Relaxed surfaces of NaPK2 (P63/mmc)

Miller indices refer to the conventional cell with roughly a = 5.2 Å, c = 10.0 Å. A slab's termination, or an adsorbate's site, needn't be the most stable one. Unless it was free, the lattice is the bulk crystal's, which may come from another functional.

A (0001) slab (8 K, 4 Na and 4 P atoms), relaxed in r2SCAN+rVV10:
16
Lattice="5.1796 0 0 -2.5898 4.4857 0 0 0 34.2215" pbc="T T F"
K 0 2.99 7.701
Na 0 0 9.422
P 2.59 1.495 9.435
K 0 2.99 11.114
K 2.59 1.495 12.865
Na 0 0 14.552
P 0 2.99 14.552
K 2.59 1.495 16.236
K 0 2.99 17.985
Na 0 0 19.67
P 2.59 1.495 19.669
K 0 2.99 21.357
K 2.59 1.495 23.107
Na 0 0 24.8
P 0 2.99 24.787
K 2.59 1.495 26.521

A (10-10) slab (12 K, 6 Na and 6 P atoms), relaxed in r2SCAN+rVV10:
24
Lattice="5.1796 0 0 0 10.1987 0 0 0 29.0171" pbc="T T F"
Na 0 2.55 8.001
K 2.59 5.877 8.994
K 2.59 9.421 8.994
P 2.59 2.55 9.35
P 0 7.649 10.622
K 0 0.819 10.852
K 0 4.28 10.852
Na 2.59 7.649 12.071
Na 2.59 2.55 12.308
K 0 5.987 13.737
K 0 9.311 13.737
P 0 2.55 13.823
P 2.59 7.649 15.194
K 2.59 0.888 15.28
K 2.59 4.211 15.28
Na 0 7.649 16.709
Na 0 2.55 16.946
K 2.59 5.918 18.165
K 2.59 9.38 18.165
P 2.59 2.55 18.396
P 0 7.649 19.667
K 0 0.778 20.023
K 0 4.321 20.023
Na 2.59 7.649 21.016

A (0001) slab (12 K, 6 Na and 6 P atoms), relaxed in r2SCAN+rVV10 with the first 10 atoms held:
24
Lattice="5.1796 0 0 -2.5898 4.4857 0 0 0 44.4201" pbc="T T F"
K 2.59 1.495 16.243
K 0 2.99 17.979
Na 0 0 19.66
P 2.59 1.495 19.66
K 0 2.99 21.342
K 2.59 1.495 23.078
Na 0 0 24.76
P 0 2.99 24.76
K 2.59 1.495 26.441
K 0 2.99 28.177
K 0 2.99 7.701
Na 0 0 9.422
P 2.59 1.495 9.435
K 0 2.99 11.114
K 2.59 1.495 12.865
Na 0 0 14.552
P 0 2.99 14.552
Na 0 0 29.868
P 2.59 1.495 29.868
K 0 2.99 31.555
K 2.59 1.495 33.306
Na 0 0 34.999
P 0 2.99 34.985
K 2.59 1.495 36.719
